Relaxed structures: amorphous Al42Hf42Ti16 oxide

A learned potential made each cell by melting and quenching, and DFT then relaxed it at 0 K.

A cell of the glass, with its volume free (Al16Hf15O66Ti6), relaxed in r2SCAN+rVV10:
103
Lattice="10.6544 0 0 0 10.6544 0 0 0 10.6544" pbc="T T T"
Ti 0.448 5.814 0.023
O 2.193 5.722 0.336
O 2.504 3.106 0.384
Al 8.176 5.268 0.388
Hf 8.888 2.058 0.506
O 7.236 3.73 0.585
O 5.029 2.678 0.916
Al 3.506 1.551 1.15
O 6.938 6.423 1.129
O 9.597 5.839 1.434
O 4.302 6.768 1.387
Hf 3.762 8.729 1.426
Hf 3.516 4.476 1.487
O 10.484 9.265 1.5
O 4.46 0.052 1.614
O 1.862 0.911 1.671
O 7.177 9.76 1.684
O 7.619 1.596 2.104
O 10.145 2.277 2.059
Al 6.3 3.13 2.242
Al 1.02 10.169 2.317
O 5.272 4.679 2.543
O 3.429 2.565 2.733
O 1.94 4.599 2.847
Hf 5.845 6.691 2.775
O 2.319 9.013 2.767
Hf 5.943 0.008 2.996
O 5.03 8.605 3.106
Hf 1.433 2.359 3.169
Ti 9.425 6.589 3.177
O 7.642 3.843 3.283
O 7.915 7.656 3.439
O 5.718 1.947 3.558
Hf 8.842 2.151 3.654
O 0.43 6.999 3.688
O 0.772 0.355 3.884
Al 1.815 5.86 4.025
O 10.546 3.069 4.373
O 3.157 6.869 4.433
O 4.109 0.103 4.626
O 9.103 5.497 4.65
Hf 3.166 8.858 4.647
Ti 4.126 2.058 4.738
O 6.005 6.115 4.671
O 8.93 0.42 4.772
O 6.532 10.037 4.839
Ti 7.977 8.879 4.921
O 2.414 2.425 4.977
Hf 7.016 4.371 5.179
O 9.79 8.737 5.301
Al 0.054 10.287 5.331
Al 10.248 4.365 5.45
O 1.015 5.396 5.541
O 8.267 2.807 5.599
O 5.223 3.557 5.577
O 1.507 9.073 5.832
O 4.612 8.526 6.046
Hf 0.337 7.25 6.207
O 7.395 7.927 6.247
Al 8.718 1.303 6.438
Hf 5.45 6.768 6.506
Hf 5.304 10.419 6.64
O 4.491 1.575 6.673
O 10.306 0.538 6.823
O 7.141 5.416 6.862
O 7.189 0.64 6.956
O 9.847 4.145 7.108
Al 4.682 3.329 7.303
O 4.369 5.272 7.307
O 9.606 6.971 7.48
O 1.843 6.931 7.588
Al 7.92 6.692 7.874
O 3.525 9.821 7.948
O 3.205 3.412 8.318
O 6.227 7.44 8.265
O 8.882 1.919 8.364
Al 10.404 0.653 8.624
Al 6.994 1.363 8.567
O 6.001 2.888 8.554
Ti 10.278 3.541 8.651
Hf 2.902 5.459 8.737
Hf 2.151 8.602 8.682
O 5.808 10.575 8.75
O 0.844 2.072 8.819
O 0.441 9.667 8.877
O 0.899 4.869 9.046
O 3.735 7.195 9.264
Al 2.464 2.338 9.456
O 7.686 5.932 9.498
Al 4.25 10.213 9.544
O 3.57 1.111 9.985
O 8.425 8.928 9.962
O 4.742 4.919 10.146
Hf 5.674 6.8 10.083
O 0.356 7.481 10.148
Al 5.782 3.471 10.199
O 7.265 1.081 10.301
O 9.537 3.987 10.335
O 9.87 0.523 10.364
Al 10.149 9.218 10.448
O 2.815 9.343 10.442
O 5.366 8.849 10.551
Ti 7.051 9.848 10.579

A cell of the glass, with its volume free (Al14Hf15O63Ti6), relaxed in r2SCAN+rVV10:
98
Lattice="10.4263 0 0 0 10.4263 0 0 0 10.4263" pbc="T T T"
O 3.31 3.829 0.032
O 5.71 4.037 0.083
O 9.921 2.132 0.503
O 7.754 5.338 0.628
O 0.397 9.743 0.779
Hf 6.864 7.329 0.86
Hf 6.502 0.206 0.993
O 3.159 6.234 0.966
O 2.578 1.474 1.188
O 8.848 7.46 1.29
O 2.916 9.071 1.326
O 1.094 4.444 1.356
O 7.235 2.092 1.53
O 8.47 10.344 1.498
Ti 6.968 3.87 1.574
Hf 9.805 5.609 1.722
Al 1.995 2.971 1.913
O 5.996 8.916 1.98
Al 3.256 0.2 2.134
O 0.826 7.203 2.115
Al 2.618 7.428 2.119
O 4.925 0.879 2.34
Hf 9.217 1.729 2.332
O 8.689 3.971 2.462
Hf 9.913 8.793 2.487
O 6.253 6.53 2.697
O 5.69 3.905 2.849
O 0.693 2.374 2.945
Al 4.834 2.38 3.3
O 3.188 3.086 3.354
O 10.087 0.168 3.49
O 3.319 7.71 3.7
O 8.331 8.302 3.709
O 2.494 0.028 3.772
Hf 6.35 8.509 3.89
Al 1.087 1.064 4.035
O 9.645 5.629 3.957
Al 5.94 5.448 4.085
O 8.686 2.326 4.26
Al 8.745 4.13 4.432
O 0.255 8.301 4.536
O 5.373 1.959 4.911
Al 3.006 4.016 4.914
O 1.744 5.126 4.877
O 7.421 10.162 4.925
O 7.09 4.423 4.991
O 4.579 4.822 5.046
O 4.973 9.61 4.954
O 6.272 6.951 5.192
Hf 3.061 8.972 5.204
Hf 0.455 6.427 5.437
Ti 8.983 8.878 5.497
O 0.841 1.708 5.621
Al 6.025 0.488 5.719
Hf 9.134 1.607 6.057
O 9.482 3.8 6.161
Hf 5.61 3.529 6.3
O 3.279 3.05 6.384
O 9.299 7.35 6.539
O 1.946 7.653 6.488
O 9.678 10.167 6.46
O 2.817 0.046 6.663
O 7.184 1.949 6.706
O 4.399 7.907 6.983
Hf 6.234 7.185 7.147
O 7.329 8.826 7.113
Hf 1.875 1.869 7.395
O 6.181 5.215 7.447
O 5.523 0.295 7.454
O 0.349 5.647 7.513
O 10.078 1.963 7.928
Ti 9.954 3.932 7.922
Ti 2.931 7.471 8.042
Al 3.915 0.005 8.056
O 5.504 3.037 8.291
Al 6.471 1.53 8.383
O 1.319 3.574 8.62
Hf 9.768 7.125 8.588
O 3.384 1.552 8.716
Al 7.713 9.398 8.699
O 8.32 3.88 8.784
O 3.317 5.837 8.784
O 7.792 6.686 8.763
O 1.28 0.204 8.965
O 7.895 0.709 9.044
O 3.464 9.048 9.049
O 9.373 9.025 9.074
Ti 6.935 4.947 9.177
O 1.358 7.636 9.319
Hf 9.881 0.634 9.728
Al 4.39 2.601 9.721
Hf 1.685 5.093 9.905
O 5.622 6.461 9.927
O 5.536 1.243 9.996
O 10.158 5.656 10.023
O 6.694 9.015 10.054
Ti 1.819 9.301 10.135
Al 4.329 5.379 10.412

A cell of the glass, with its volume free (Al16Hf16O66Ti5), relaxed in r2SCAN+rVV10:
103
Lattice="10.6084 0 0 0 10.6084 0 0 0 10.6084" pbc="T T T"
O 6.369 9.278 0.087
O 8.608 5.464 0.354
Al 2.845 4.022 0.491
Ti 10.193 8.826 0.668
Hf 2.61 7.776 0.765
Hf 0.022 5.441 0.928
O 4.869 3.642 1.049
O 3.285 5.788 0.999
Hf 8.945 1.503 1.133
O 1.306 9.36 1.216
Hf 1.641 0.793 1.419
O 7.424 2.898 1.417
O 8.892 9.879 1.378
Al 5.87 2.096 1.599
O 2.54 2.66 1.662
O 7.292 7.738 1.741
O 9.766 3.584 1.794
Al 8.105 4.447 1.788
Al 7.074 9.532 1.798
O 10.129 7.481 2.018
O 3.746 8.617 2.043
O 7.003 0.666 2.112
Ti 4.727 5.181 2.106
O 6.539 5.256 2.2
O 10.459 0.942 2.538
O 1.046 5.228 2.54
O 5.047 1.72 3.147
O 2.602 0.61 3.26
O 8.684 5.346 3.287
O 5.987 9.343 3.373
Ti 3.201 2.277 3.527
O 4.049 4.202 3.451
O 4.925 6.675 3.528
Hf 7.219 6.758 3.54
Al 4.43 8.421 3.604
Ti 10.418 7.775 3.83
Al 6.137 0.455 3.941
Hf 10.45 4.333 3.908
O 1.564 8.253 3.956
O 1.203 2.647 4.18
Hf 10.166 1.028 4.447
O 8.547 7.995 4.397
O 9.13 2.798 4.514
O 7.792 0.737 4.705
O 0.041 6.226 4.787
O 10.233 9.592 4.782
Hf 4.815 5.072 5.171
O 3.824 8.965 5.201
Al 7.632 2.439 5.357
O 6.461 6.317 5.385
O 3.576 2.616 5.459
O 6.274 3.566 5.452
O 5.258 0.51 5.554
O 2.975 5.628 5.626
Hf 1.767 9.363 5.614
O 1.089 0.682 5.81
O 0.29 4.112 5.952
Ti 8.585 9.304 6.017
O 6.81 8.981 6.165
Hf 1.7 2.61 6.27
Al 5.144 9.51 6.43
Hf 1.214 5.875 6.471
O 0.759 7.916 6.698
Al 4.462 1.506 6.82
O 9.197 0.111 7.016
O 7.784 2.483 7.097
O 5.063 5.112 7.282
Hf 6.798 6.984 7.283
O 8.713 7.913 7.309
Al 6.499 3.814 7.423
O 4.962 7.974 7.441
O 7.741 5.187 7.494
O 2.856 1.453 7.595
O 2.517 9.492 7.588
O 1.996 4.159 7.664
O 5.237 2.595 7.9
O 5.025 10.531 7.964
O 0.463 2.144 8.072
Al 3.509 4.971 8.141
O 0.008 5.736 8.238
O 2.662 6.519 8.191
Al 3.395 8.067 8.182
Hf 9.036 1.717 8.383
Hf 10.365 7.707 8.53
Al 0.458 4.005 8.741
Hf 1.558 0.457 8.812
O 9.355 3.649 9.142
Al 8.016 4.954 9.299
O 6.828 6.629 9.33
O 0.389 9.466 9.282
O 6.679 3.861 9.353
O 3.722 3.972 9.561
Al 5.217 3.025 9.681
O 3.682 8.497 9.875
Hf 4.836 10.291 9.871
O 8.202 1.059 9.981
O 8.973 8.044 10.026
O 2.875 0.432 10.32
O 1.206 4.274 10.367
O 0.785 7.124 10.48
O 0.274 1.216 10.582
O 5.349 1.47 10.592
Al 7.332 7.698 10.575

A cell of the glass, with its volume free (Al14Hf15O63Ti6), relaxed in r2SCAN+rVV10:
98
Lattice="10.4269 0 0 0 10.4269 0 0 0 10.4269" pbc="T T T"
O 5.649 4.151 0.175
O 8.013 1.238 0.322
O 9.915 2.985 0.384
O 2.712 9.696 0.415
O 0.811 5.23 0.524
O 0.2 0.275 0.577
O 6.435 6.519 0.647
O 3.271 4.162 0.732
O 7.873 9.148 0.744
O 5.449 9.177 0.685
Al 6.728 0.118 0.893
Al 9.486 1.472 1.25
O 8.442 5.113 1.232
Hf 4.597 5.724 1.173
O 2.725 7.086 1.411
O 4.152 1.801 1.494
O 10.19 7.963 1.581
Al 2.58 8.802 1.938
Hf 10.156 4.332 2.041
Ti 3.046 3.197 2.323
O 6.392 0.698 2.486
O 9.627 2.476 2.769
O 9.304 0.001 2.878
Hf 7.476 6.033 2.85
O 5.458 6.706 2.912
O 3.999 9.447 2.885
Ti 4.733 0.757 2.993
O 1.555 4.071 3.005
O 4.05 4.404 3.142
Ti 9.784 8.645 3.156
O 1.398 9.385 3.175
O 7.018 4.227 3.365
O 9.529 5.603 3.423
O 2.849 1.635 3.618
O 8.079 8.007 3.571
Al 9.225 1.305 4.002
Al 2.655 4.979 4.241
O 3.03 6.742 4.185
Hf 4.685 7.994 4.276
Hf 1.981 0.196 4.684
O 5.184 1.338 4.725
O 0.026 7.725 4.692
O 6.156 9.358 4.738
O 7.767 1.792 4.795
Al 7.389 3.543 4.89
O 7.596 6.171 5.027
O 1.217 5.382 5.22
O 0.113 1.298 5.272
O 3.21 9.041 5.292
Hf 9.615 5.948 5.442
Al 6.72 0.473 5.454
Ti 7.424 7.998 5.517
O 9.022 3.922 5.656
O 3.138 4 5.734
Hf 1.816 7.53 5.676
O 8.304 9.853 5.782
O 6.063 3.659 6.033
O 5.617 7.402 6.053
Hf 4.277 2.45 6.161
O 2.852 1.033 6.411
Al 10.065 2.718 6.392
O 1.141 9.433 6.376
Al 1.903 4.996 6.946
O 3.08 6.438 6.887
O 8.726 7.464 6.863
O 6.277 0.99 7.113
O 0.47 6.406 7.097
Hf 9.787 10.18 7.096
O 0.89 3.483 7.314
O 9.225 1.672 7.527
Al 2.478 10.21 7.624
Al 6.052 4.058 7.713
Hf 4.709 7.111 7.897
O 4.527 3.206 8.075
O 3.484 8.851 8.167
O 6.177 5.692 8.275
Al 9.621 6.729 8.347
O 0.966 0.019 8.568
Hf 7.484 1.307 8.693
O 7.293 3.309 8.704
O 8.673 9.891 8.703
O 9.374 5.004 8.835
O 2.036 5.128 8.802
O 5.871 8.532 8.819
O 3.411 0.774 9.003
Hf 0.609 3.797 9.381
O 0.545 7.573 9.416
O 8.343 7.232 9.555
Ti 4.456 9.712 9.652
O 3.924 6.536 9.779
O 5.727 0.9 9.877
Hf 7.531 5.096 9.902
Hf 4.192 2.623 10.016
Al 1.735 0.598 10.075
O 1.988 2.372 10.113
Ti 1.935 6.469 10.157
Al 6.814 8.049 10.266
Hf 9.698 8.973 10.33

A cell of the glass, with its volume free (Al16Hf15O66Ti6), relaxed in r2SCAN+rVV10:
103
Lattice="10.5298 0 0 0 10.5298 0 0 0 10.5298" pbc="T T T"
O 0.331 7.526 0.249
Hf 7.181 9.109 0.211
Hf 7.237 5.77 0.333
O 7.357 3.646 0.393
O 1.518 4.542 0.38
Hf 5.138 3.367 0.636
Al 1.107 9.181 0.692
O 10.231 10.29 0.716
O 5.464 10.37 0.793
Al 1.893 2.902 0.916
O 8.24 7.469 1.022
Ti 1.768 6.447 1.111
O 3.568 2.404 1.435
O 5.417 5.203 1.392
O 2.445 8.182 1.378
Al 8.971 0.637 1.54
O 9.192 2.361 1.94
O 7.61 10.057 2.021
O 6.262 2.315 2.159
O 8.224 5.185 2.177
O 1.934 10.365 2.17
Al 7.793 3.42 2.254
Al 5.93 0.514 2.404
O 0.397 5.955 2.382
Ti 9.228 6.94 2.476
O 1.431 2.524 2.568
O 2.904 5.855 2.587
Al 4.661 6.261 2.621
Al 3.368 9.081 2.674
O 4.762 7.982 2.838
O 10.138 8.504 2.801
Al 2.916 1.477 2.99
O 4.249 0.158 3.187
O 9.698 0.307 3.215
Al 0.769 9.801 3.505
O 7.78 7.501 3.609
Hf 10.306 2.254 3.701
O 5.473 5.465 3.968
Hf 8.258 9.413 3.963
O 6.644 0.318 4.088
O 8.321 3.353 4.137
Hf 1.492 5.561 4.101
O 2.22 8.747 4.11
O 3.998 2.392 4.207
O 1.299 0.822 4.516
O 0.331 4.028 4.513
O 10.11 6.48 4.738
Al 4.752 3.998 4.788
O 3.094 4.689 5.009
Ti 9.079 4.871 5.034
O 10.098 9.232 5.172
Hf 5.084 0.966 5.272
Hf 6.275 6.958 5.407
O 9.526 1.562 5.53
O 6.007 2.89 5.56
O 7.704 5.666 5.745
O 4.233 7.438 5.696
Al 3.066 8.755 5.679
O 7.345 8.767 5.651
O 1.798 6.605 5.913
Ti 0.248 7.681 6.102
O 3.9 10.215 6.109
Hf 7.793 2.353 6.223
Al 3.485 5.915 6.213
Hf 0.329 0.288 6.263
O 5.198 5.095 6.349
O 9.344 3.968 6.63
O 6.847 0.655 6.699
O 1.603 9.083 6.755
O 3.938 2.464 7.171
O 9.689 7.553 7.438
O 6.318 7.497 7.504
Hf 7.587 9.316 7.572
O 9.396 0.012 7.711
O 1.414 0.94 7.774
Hf 5.299 3.816 7.909
O 3.554 5.638 7.937
O 7.262 3.147 8.011
O 1.401 3.655 8.151
Al 2.512 9.801 8.311
Hf 9.988 4.343 8.442
O 3.639 8.493 8.434
Ti 2.661 2.233 8.474
O 0.701 6.006 8.721
Hf 4.844 7.082 8.881
O 3.544 0.57 9.046
O 6.254 9.817 8.977
Ti 2.27 5.127 9.204
O 9.463 2.629 9.255
Al 9.833 7.248 9.302
O 8.546 8.597 9.316
O 5.831 5.112 9.358
Hf 10.368 0.699 9.464
O 3.677 3.538 9.53
O 8.819 5.708 9.488
O 1.241 9.634 9.504
Al 5.128 0.421 9.7
O 5.808 2.065 9.665
Al 7.666 2.384 9.663
O 1.391 1.87 10.152
O 3.169 6.336 10.28
O 8.208 0.795 10.361
O 6.004 7.48 10.484

A cell of the glass, with its volume free (Al16Hf15O66Ti6), relaxed in r2SCAN+rVV10:
103
Lattice="10.6325 0 0 0 10.6325 0 0 0 10.6325" pbc="T T T"
O 10.593 1.204 0.101
Hf 1.114 2.848 0.051
Hf 10.599 9.81 0.085
Al 1.533 6.366 0.199
Al 4.086 2.783 0.33
Al 6.046 4.728 0.289
O 7.015 0.508 0.44
Al 4.58 6.987 0.471
O 9.485 5.842 0.595
O 9.075 8.533 0.552
O 5.922 8.205 0.686
O 1.836 9.601 0.885
O 2.774 3.448 1.268
O 5.449 2.434 1.374
O 4.764 5.46 1.481
Ti 9.116 4.455 1.616
O 7.223 4.736 1.73
O 8.382 2.578 1.766
Al 6.03 0.662 1.949
O 0.319 3.443 1.88
O 1.345 6.243 1.883
O 4.609 10.196 2.001
O 3.908 7.753 2.079
O 10.049 10.449 2.079
Ti 2.878 9.297 2.28
Al 5.617 8.667 2.397
Al 6.683 3.177 2.577
O 7.038 9.707 2.566
Al 1.915 3.613 2.75
Al 8.725 9.614 2.993
O 1.83 1.878 3.307
O 9.607 5.152 3.263
O 6.47 1.57 3.404
Hf 4.493 5.74 3.438
Hf 0.24 6.947 3.367
Ti 10.526 1.042 3.536
O 1.719 8.403 3.543
O 9.361 8.133 3.571
O 5.807 4.24 3.781
O 5.71 7.519 3.807
O 2.778 4.633 3.942
O 8.836 0.398 4.146
O 3.255 10.164 4.093
O 0.697 10.539 4.634
Ti 2.653 1.106 4.749
Al 7.561 1.452 4.749
O 10.444 2.422 4.845
O 7.95 3.202 4.8
O 3.391 6.996 4.869
Al 2.816 8.679 5.027
O 4.034 2.11 5.143
Hf 9.798 4.359 5.127
O 0.558 6.028 5.11
Al 6.711 4.457 5.358
O 8.216 5.517 5.738
O 5.35 5.659 5.693
Ti 5.298 7.55 5.674
Hf 2.477 5.46 6.009
O 4.423 9.19 6.051
O 7.004 0.665 6.219
O 1.09 3.941 6.319
O 1.78 1.046 6.523
O 6.742 8.067 6.5
O 1.829 8.604 6.473
Hf 0.258 9.871 6.557
Al 0.317 2.246 6.72
Al 4.624 2.655 6.697
O 9.413 8.686 6.801
O 6.187 3.499 6.894
O 9.784 0.858 7.017
O 9.58 3.491 7.131
O 3.602 4.075 7.11
Hf 8.285 7.063 7.16
O 3.921 6.872 7.492
Al 4.997 10.086 7.513
O 4.369 1.167 7.634
Ti 8.027 0.356 7.688
O 1.505 6.18 7.677
O 6.934 5.624 7.918
Hf 4.989 5.286 8.167
Hf 7.981 3.972 8.308
Hf 0.445 4.558 8.287
Hf 2.525 0.774 8.502
O 7.777 1.905 8.523
O 1.159 2.48 8.471
O 9.455 5.772 8.469
Hf 2.318 7.981 8.454
O 6.494 9.942 8.458
O 3.62 9.585 8.578
O 1.044 9.906 8.631
O 8.076 7.761 9.064
O 8.915 10.463 9.478
O 4.732 3.875 9.759
O 9.792 3.451 9.851
O 5.602 6.171 9.9
O 0.537 7.6 9.879
O 1.424 4.801 10.022
Al 9.407 7.059 10.004
O 7.314 3.715 10.121
O 2.909 1.647 10.235
O 3.042 7.092 10.195
Hf 7.305 9.244 10.252
Hf 8.554 1.814 10.5
